Relaxed point defects in CdZn3Te4 (I-42m)

Each is one defect in a periodic cell, named by the atoms that it adds and removes. Nearby atoms may have rearranged, and its site needn't be the most stable one. Unless it was free, the lattice is the bulk crystal's, which may come from another functional.

Te in place of one Zn atom (Cd16Te65Zn47, charge +2), relaxed in r2SCAN:
128
Lattice="0 -12.4624 -12.4083 -12.4624 0 -12.4083 12.4624 0 -12.4083" pbc="T T T"
Te -1.626 -10.835 -32.858
Te -4.766 -10.985 -29.407
Te -1.482 -7.707 -29.401
Te 1.651 -10.823 -29.198
Zn -3.217 -12.392 -27.817
Zn -0.083 -9.271 -27.813
Te -7.863 -10.829 -26.444
Te -1.653 -10.828 -26.383
Te 4.615 -10.819 -26.404
Te -4.597 -7.867 -26.419
Te 1.645 -7.851 -26.404
Te -1.635 -4.601 -26.44
Cd -6.23 -12.426 -24.824
Zn 3.11 -9.355 -24.79
Zn -3.143 -9.325 -24.774
Cd -0.038 -6.238 -24.826
Te -10.821 -10.827 -23.254
Te -4.604 -10.834 -23.183
Te 1.631 -10.832 -23.191
Te 7.835 -10.819 -23.23
Te -7.86 -7.86 -23.206
Te -1.632 -7.863 -23.184
Te 4.599 -7.863 -23.204
Te -4.605 -4.605 -23.204
Te 1.641 -4.624 -23.225
Te -1.644 -1.641 -23.245
Zn -9.233 -12.365 -21.832
Zn -0.098 -3.223 -21.822
Zn -0.002 -9.359 -21.702
Zn 6.21 -9.35 -21.712
Zn -6.221 -9.32 -21.727
Zn 3.111 -6.254 -21.713
Zn -9.324 -6.226 -21.724
Zn -3.143 -6.244 -21.727
Zn -6.244 -3.145 -21.725
Te 1.626 -1.623 -20.44
Te -7.689 -10.981 -20.223
Te -1.479 -10.99 -20.221
Te 4.744 -10.982 -20.225
Te -10.981 -7.698 -20.222
Te -4.753 -7.712 -20.218
Te 1.481 -7.719 -20.224
Te 7.698 -7.701 -20.24
Te -7.712 -4.756 -20.219
Te -1.484 -4.774 -20.22
Te 4.764 -4.766 -20.242
Te -4.773 -1.484 -20.22
Cd -9.271 -9.275 -18.674
Cd -3.194 -3.195 -18.675
Cd -3.115 -9.355 -18.632
Cd 3.11 -9.353 -18.613
Cd 9.281 -9.285 -18.561
Zn -0.004 -6.27 -18.608
Zn -6.23 -6.231 -18.616
Zn 6.232 -6.232 -18.599
Cd 3.184 -3.188 -18.56
Te -0.005 -0.005 -18.643
Te -4.744 -10.977 -16.996
Te 1.481 -10.983 -16.999
Te -7.698 -7.699 -16.978
Te -1.491 -7.724 -16.997
Te 4.749 -7.718 -17.003
Te -4.766 -4.766 -16.975
Te 1.483 -4.771 -16.999
Te 7.715 -4.751 -17
Te -10.976 -4.747 -16.997
Te -7.724 -1.492 -16.997
Te 4.762 -1.484 -16.997
Te -1.651 -1.657 -16.788
Zn -6.214 -9.351 -15.515
Zn 0 -9.355 -15.524
Zn 6.227 -9.324 -15.501
Zn -3.114 -6.251 -15.514
Zn -9.35 -6.215 -15.513
Zn 3.144 -6.242 -15.499
Zn 9.326 -6.228 -15.5
Zn -6.253 -3.116 -15.514
Zn 6.238 -3.141 -15.502
Zn 0.083 -3.213 -15.415
Zn 3.205 -0.091 -15.403
Te -1.641 -10.824 -14.033
Te -4.597 -7.87 -14.022
Te 1.635 -7.866 -14.036
Te -7.868 -4.6 -14.017
Te -1.648 -4.619 -13.996
Te 4.597 -4.598 -14.011
Te -4.623 -1.654 -13.991
Te 1.641 -1.652 -13.973
Te -10.823 -1.643 -14.033
Te 7.864 -1.638 -14.034
Zn -3.113 -9.352 -12.428
Zn 3.145 -9.32 -12.442
Cd -6.23 -6.235 -12.418
Cd 0.037 -6.231 -12.42
Cd 6.232 -6.232 -12.417
Zn -9.352 -3.115 -12.427
Zn -3.111 -3.115 -12.382
Zn 3.14 -3.145 -12.363
Zn 9.317 -3.146 -12.436
Cd -0.003 -0.005 -12.377
Cd 6.227 -0.042 -12.419
Te -1.646 -7.84 -10.821
Te -4.601 -4.603 -10.795
Te 1.629 -4.607 -10.776
Te -7.84 -1.648 -10.818
Te -1.637 -1.639 -10.78
Te 4.6 -1.632 -10.775
Zn 0.097 -9.241 -9.429
Zn 9.234 -0.094 -9.418
Zn -3.114 -6.212 -9.303
Zn -6.209 -3.115 -9.302
Zn -0.002 -3.115 -9.295
Zn -3.111 -0.004 -9.296
Zn 3.104 -0.003 -9.294
Te -1.481 -4.753 -7.812
Te -4.747 -1.486 -7.812
Te 1.474 -1.482 -7.813
Zn 0.001 -6.211 -6.198
Cd -3.11 -3.116 -6.203
Cd 3.11 -3.118 -6.224
Zn -6.202 -0.001 -6.2
Zn 0 -0.002 -6.201
Zn 6.193 -0.004 -6.2
Te -1.482 -1.485 -4.591
Zn 0 -3.115 -3.115
Zn -3.11 -0.003 -3.116
Zn 3.109 -0.002 -3.115
Cd -0.003 -0.006 -0.055

One interstitial Cd atom (Cd17Te64Zn48, charge +2), relaxed in r2SCAN:
129
Lattice="0 -12.4624 -12.4083 -12.4624 0 -12.4083 12.4624 0 -12.4083" pbc="T T T"
Te -1.481 -10.991 -32.635
Te -4.732 -10.983 -29.413
Te 1.491 -10.988 -29.409
Te -1.47 -7.734 -29.431
Zn 0.005 -9.368 -27.942
Te -4.645 -7.92 -26.485
Te 1.661 -7.9 -26.46
Te -1.584 -4.541 -26.486
Te -7.889 -10.853 -26.398
Te -1.618 -10.844 -26.442
Te 4.602 -10.83 -26.44
Cd 6.243 -12.432 -24.822
Zn -3.111 -9.462 -24.815
Zn 3.155 -9.344 -24.819
Cd -3.114 -6.225 -24.81
Cd 0.16 -6.226 -24.832
Te -10.829 -10.833 -23.198
Te -4.612 -10.845 -23.188
Te 1.653 -10.845 -23.23
Te 7.863 -10.82 -23.198
Te -7.884 -7.892 -23.168
Te 4.608 -7.857 -23.205
Te 1.653 -4.569 -23.17
Te -1.616 -1.615 -23.185
Te -1.571 -7.912 -23.143
Te -4.661 -4.542 -23.134
Zn -9.346 -12.455 -21.712
Zn 3.11 -12.454 -21.698
Zn 9.335 -12.447 -21.718
Zn -6.234 -9.364 -21.696
Zn 6.223 -9.345 -21.718
Zn 3.154 -6.226 -21.717
Zn 0.003 -3.096 -21.692
Zn 0.188 -9.474 -21.562
Zn -3.118 -6.227 -21.581
Te -7.711 -10.985 -20.216
Te -1.485 -10.981 -20.215
Te 4.75 -10.979 -20.22
Te -10.979 -7.722 -20.225
Te -4.763 -7.726 -20.199
Te 1.508 -7.681 -20.2
Te 7.705 -7.707 -20.235
Te -7.729 -4.773 -20.202
Te -1.464 -4.736 -20.194
Te 4.758 -4.74 -20.222
Te -4.741 -1.476 -20.202
Te 1.484 -1.474 -20.218
Cd 9.337 -9.344 -18.656
Cd 3.116 -9.367 -18.614
Cd -9.345 -9.348 -18.617
Cd -3.103 -9.341 -18.591
Zn -6.222 -6.228 -18.574
Zn 0.001 -6.234 -18.569
Zn 6.234 -6.234 -18.629
Cd -3.122 -3.123 -18.581
Cd 3.117 -3.118 -18.622
Zn -0.003 -0.002 -18.608
Te -4.741 -10.98 -16.999
Te 1.483 -10.977 -16.991
Te -7.708 -7.728 -16.996
Te -1.483 -7.714 -16.981
Te 4.728 -7.693 -17.009
Te -10.948 -4.779 -17.017
Te -4.75 -4.749 -16.976
Te 1.487 -4.737 -16.99
Te 7.7 -4.726 -17.018
Te -7.717 -1.488 -16.992
Te -1.483 -1.481 -16.99
Te 4.747 -1.484 -17.002
Zn 6.052 -9.492 -15.658
Zn 9.344 -6.231 -15.647
Zn -3.108 -12.438 -15.507
Zn -6.213 -9.347 -15.508
Zn -0.004 -9.345 -15.505
Zn -9.305 -6.236 -15.507
Zn -3.112 -6.235 -15.495
Zn 3.083 -6.238 -15.5
Zn -6.238 -3.117 -15.501
Zn -0.004 -3.12 -15.498
Zn 6.219 -3.105 -15.521
Zn -3.124 -0.022 -15.499
Zn 3.118 -0.011 -15.511
Te -1.637 -10.82 -14.017
Te -4.591 -7.869 -14.018
Te 1.624 -7.867 -14.012
Te -7.859 -4.6 -14.012
Te -1.638 -4.594 -14.013
Te 4.568 -4.57 -14.042
Te -10.804 -1.622 -13.989
Te -4.596 -1.647 -14.015
Te 1.638 -1.638 -14.021
Te 7.853 -1.621 -14.034
Cd -0.002 -12.438 -12.421
Zn -3.113 -9.337 -12.406
Zn 3.09 -9.343 -12.404
Cd -6.213 -6.231 -12.416
Cd -0.018 -6.235 -12.413
Cd 6.082 -6.236 -12.411
Zn -9.306 -3.117 -12.395
Zn -3.114 -3.122 -12.396
Zn 3.082 -3.127 -12.397
Zn 9.345 -2.998 -12.397
Cd -6.223 -0.03 -12.416
Cd -0.004 -0.028 -12.413
Te -1.633 -7.866 -10.786
Te -4.597 -4.597 -10.79
Te 1.616 -4.604 -10.789
Te -7.856 -1.626 -10.779
Te -1.633 -1.636 -10.789
Te 4.574 -1.604 -10.819
Zn -0.001 -9.351 -9.311
Zn -3.115 -6.226 -9.317
Zn 3.087 -6.227 -9.31
Zn -6.215 -3.114 -9.308
Zn -0.007 -3.116 -9.307
Zn -3.109 -0.02 -9.309
Zn 6.044 -2.963 -9.148
Te -1.478 -4.754 -7.824
Te -4.747 -1.473 -7.813
Te 1.478 -1.48 -7.817
Zn 0.003 -6.231 -6.231
Cd -3.105 -3.118 -6.241
Cd 3.116 -3.092 -6.213
Zn -6.227 0.001 -6.199
Zn 0.015 0.001 -6.2
Zn 6.212 0 -6.194
Te -1.493 -1.481 -4.596
Zn 0.191 -2.983 -3.261
Zn 3.112 -0.006 -3.113

One Zn vacancy (Cd16Te64Zn47, charge -2), relaxed in r2SCAN:
127
Lattice="0 -12.4624 -12.4083 -12.4624 0 -12.4083 12.4624 0 -12.4083" pbc="T T T"
Zn -3.066 -12.425 -34.034
Te -1.39 -10.938 -32.743
Zn -0.108 -12.423 -31.07
Cd -3.038 -9.435 -31.121
Te -4.737 -10.967 -29.42
Te 1.479 -10.978 -29.449
Te -1.479 -7.72 -29.446
Zn 0.01 -9.348 -27.969
Zn 3.09 -12.447 -27.949
Zn -6.22 -9.358 -27.925
Zn -3.089 -6.248 -27.948
Te -7.863 -10.823 -26.437
Te -1.633 -10.823 -26.445
Te 4.59 -10.828 -26.44
Te -4.591 -7.861 -26.435
Te 1.634 -7.87 -26.436
Te -1.638 -4.59 -26.437
Cd 6.243 -12.441 -24.809
Zn -9.398 -9.451 -24.75
Zn -3.118 -9.354 -24.826
Zn 3.12 -9.343 -24.814
Cd -6.252 -6.255 -24.806
Cd 0.004 -6.228 -24.838
Zn -3.099 -3.098 -24.804
Cd -12.384 -12.382 -24.748
Te -4.608 -10.833 -23.207
Te 1.627 -10.834 -23.209
Te 7.88 -10.828 -23.19
Te -7.888 -7.871 -23.19
Te -1.633 -7.86 -23.207
Te 4.607 -7.863 -23.201
Te -4.601 -4.599 -23.21
Te 1.629 -4.603 -23.206
Te -1.632 -1.612 -23.206
Te -10.914 -10.725 -23.094
Zn -9.402 -12.397 -21.817
Zn 3.122 -12.457 -21.714
Zn -6.258 -9.347 -21.714
Zn 0.005 -9.344 -21.719
Zn 6.269 -9.338 -21.712
Zn -3.119 -6.221 -21.712
Zn 3.118 -6.236 -21.721
Zn -6.227 -3.115 -21.708
Zn -0.002 -3.088 -21.724
Zn -9.41 -6.275 -21.629
Te -11.086 -7.763 -20.338
Te -7.738 -10.974 -20.231
Te -1.485 -10.978 -20.228
Te 4.755 -10.975 -20.224
Te -4.756 -7.706 -20.223
Te 1.48 -7.714 -20.218
Te 7.734 -7.709 -20.219
Te 4.752 -4.752 -20.228
Te -7.706 -4.747 -20.23
Te -1.481 -4.745 -20.224
Te -4.763 -1.485 -20.22
Te 1.466 -1.456 -20.238
Cd -9.434 -9.26 -18.715
Zn -12.371 -6.272 -18.671
Cd 3.09 -3.1 -18.653
Zn -6.256 -12.439 -18.631
Cd 3.12 -9.354 -18.608
Cd -3.123 -9.339 -18.617
Zn -6.244 -6.223 -18.602
Zn -0.008 -6.231 -18.602
Zn 6.241 -6.246 -18.621
Cd -3.123 -3.106 -18.617
Zn -6.226 0 -18.604
Te -4.754 -10.978 -17
Te 1.48 -10.977 -16.988
Te -7.735 -7.725 -17.017
Te -1.483 -7.721 -16.987
Te 4.746 -7.711 -16.988
Te -10.981 -4.739 -16.995
Te -4.749 -4.746 -16.993
Te 1.487 -4.75 -16.997
Te 7.714 -4.746 -16.998
Te -7.722 -1.487 -17.001
Te -1.486 -1.499 -16.985
Te 4.739 -1.483 -17.007
Zn -3.098 -12.432 -15.494
Zn -6.237 -9.329 -15.527
Zn 0.008 -9.344 -15.466
Zn 3.092 -6.251 -15.483
Zn -9.348 -6.229 -15.527
Zn -3.118 -6.232 -15.499
Zn -12.448 -3.107 -15.514
Zn -6.242 -3.115 -15.512
Zn -0.007 -3.128 -15.504
Zn 6.22 -3.113 -15.514
Zn -9.346 -0.009 -15.501
Zn -3.123 -0.001 -15.525
Te -1.64 -10.817 -13.99
Te -4.606 -7.869 -14.026
Te 1.635 -7.868 -13.98
Te -7.873 -4.598 -14.024
Te -1.627 -4.609 -14.009
Te 4.59 -4.596 -14.018
Te -10.842 -1.623 -14.01
Te -4.601 -1.635 -14.023
Te 1.636 -1.637 -14.026
Te 7.866 -1.631 -14.024
Cd -6.223 -6.224 -12.422
Zn -9.348 -3.106 -12.414
Zn -3.121 -3.126 -12.41
Zn 3.089 -3.136 -12.395
Cd -6.25 -0.007 -12.424
Cd -0.013 -0.006 -12.431
Zn -3.077 -9.248 -12.346
Cd -0.093 -6.312 -12.333
Te -4.605 -4.595 -10.795
Te 1.622 -4.622 -10.8
Te -7.866 -1.634 -10.795
Te -1.633 -1.634 -10.798
Te 4.595 -1.634 -10.799
Te -1.57 -7.966 -10.686
Zn -3.068 -6.283 -9.402
Zn -6.229 -3.111 -9.326
Zn 0.002 -3.142 -9.316
Zn -3.123 -0.007 -9.317
Te -1.476 -4.765 -7.83
Te -4.757 -1.476 -7.815
Te 1.479 -1.479 -7.82
Cd -3.099 -3.131 -6.236
Cd 3.116 -3.128 -6.217
Zn 0.002 0 -6.2
Te -1.491 -1.48 -4.588

One Cd vacancy (Cd15Te64Zn48, charge -2), relaxed in r2SCAN:
127
Lattice="0 -12.4624 -12.4083 -12.4624 0 -12.4083 12.4624 0 -12.4083" pbc="T T T"
Te -1.472 -10.988 -32.667
Zn 0.003 -12.46 -31.054
Te -4.747 -10.969 -29.416
Te 1.484 -10.978 -29.413
Te -1.492 -7.714 -29.415
Zn -3.121 -12.461 -27.934
Zn -6.249 -9.369 -27.902
Zn 0 -9.338 -27.933
Zn -3.093 -6.21 -27.901
Te -7.901 -10.833 -26.434
Te -1.638 -10.824 -26.435
Te 4.601 -10.83 -26.425
Te -4.599 -7.862 -26.437
Te 1.632 -7.862 -26.426
Te -1.632 -4.56 -26.429
Cd 6.273 -12.46 -24.825
Zn -3.123 -9.339 -24.816
Zn 3.121 -9.34 -24.81
Cd -6.232 -6.233 -24.808
Cd -0.001 -6.193 -24.827
Zn -9.423 -9.423 -24.748
Zn -3.041 -3.04 -24.735
Te -10.972 -10.973 -23.363
Te -1.488 -1.489 -23.357
Te -4.606 -10.835 -23.206
Te 1.632 -10.829 -23.197
Te 7.903 -10.834 -23.204
Te -7.877 -7.877 -23.212
Te -1.628 -7.857 -23.204
Te 4.605 -7.856 -23.199
Te -4.589 -4.589 -23.208
Te 1.622 -4.565 -23.201
Zn -9.422 -12.368 -21.804
Zn -12.365 -9.425 -21.8
Zn -0.097 -3.037 -21.794
Zn -3.037 -0.095 -21.796
Zn 3.122 -12.46 -21.705
Zn 6.255 -9.364 -21.74
Zn -6.25 -9.347 -21.715
Zn 0.001 -9.34 -21.704
Zn -9.347 -6.249 -21.716
Zn -3.116 -6.214 -21.714
Zn 3.096 -6.211 -21.737
Zn -6.214 -3.115 -21.713
Te 1.475 -1.471 -20.259
Te -7.721 -10.991 -20.236
Te -1.476 -10.987 -20.217
Te 4.756 -10.973 -20.219
Te -10.989 -7.721 -20.235
Te -4.753 -7.711 -20.231
Te 1.487 -7.709 -20.216
Te 7.714 -7.711 -20.227
Te -7.711 -4.752 -20.231
Te 4.75 -4.75 -20.228
Te -1.474 -4.742 -20.233
Te -4.742 -1.472 -20.234
Cd 9.367 -9.365 -18.653
Cd 3.097 -3.097 -18.655
Zn -6.229 -12.447 -18.607
Cd 3.1 -9.365 -18.597
Cd -9.34 -9.343 -18.634
Cd -3.119 -9.345 -18.611
Zn -12.444 -6.229 -18.607
Zn -6.231 -6.231 -18.609
Zn -0.017 -6.236 -18.604
Zn 6.231 -6.232 -18.609
Cd -9.343 -3.119 -18.611
Cd -3.122 -3.12 -18.632
Zn -6.235 -0.015 -18.606
Te -4.731 -10.986 -16.983
Te 1.483 -10.978 -16.968
Te -7.716 -7.714 -16.99
Te -1.478 -7.733 -16.983
Te 4.744 -7.718 -16.995
Te -10.987 -4.729 -16.983
Te -4.748 -4.747 -16.99
Te 1.492 -4.746 -17.008
Te 7.719 -4.743 -16.996
Te -7.733 -1.476 -16.982
Te -1.482 -1.481 -17.008
Te 4.747 -1.493 -17.007
Zn -6.213 -9.346 -15.514
Zn -9.347 -6.212 -15.513
Zn -3.116 -6.249 -15.514
Zn 3.095 -6.247 -15.494
Zn -6.251 -3.116 -15.513
Zn 0.001 -3.12 -15.526
Zn 6.252 -3.092 -15.494
Zn 3.125 0 -15.524
Zn -3.031 -12.366 -15.428
Zn -0.094 -9.43 -15.429
Zn -12.367 -3.031 -15.428
Zn -9.434 -0.097 -15.429
Te -4.58 -7.881 -14.013
Te 1.631 -7.897 -14.025
Te -7.885 -4.577 -14.01
Te -1.631 -4.599 -14.02
Te 4.601 -4.598 -14.027
Te -4.599 -1.631 -14.021
Te 1.639 -1.637 -14.026
Te 7.902 -1.63 -14.021
Te -1.474 -10.987 -13.858
Te -10.99 -1.473 -13.855
Zn -3.025 -9.422 -12.486
Zn -9.433 -3.032 -12.48
Cd 0.002 -6.265 -12.419
Cd -6.233 -6.23 -12.442
Zn -3.121 -3.121 -12.403
Zn 3.127 -3.119 -12.406
Cd -6.268 -0.001 -12.421
Cd 0.001 0 -12.419
Te -1.622 -7.891 -10.794
Te -4.605 -4.604 -10.792
Te 1.629 -4.603 -10.797
Te -7.895 -1.626 -10.796
Te -1.633 -1.632 -10.789
Te 4.607 -1.624 -10.795
Zn -3.096 -6.248 -9.329
Zn -6.249 -3.097 -9.328
Zn -0.001 -3.121 -9.297
Zn -3.123 -0.001 -9.297
Te -1.485 -4.754 -7.81
Te -4.753 -1.488 -7.809
Te 1.475 -1.474 -7.808
Cd -3.095 -3.098 -6.188
Zn 0 0.001 -6.157
Te -1.482 -1.482 -4.559
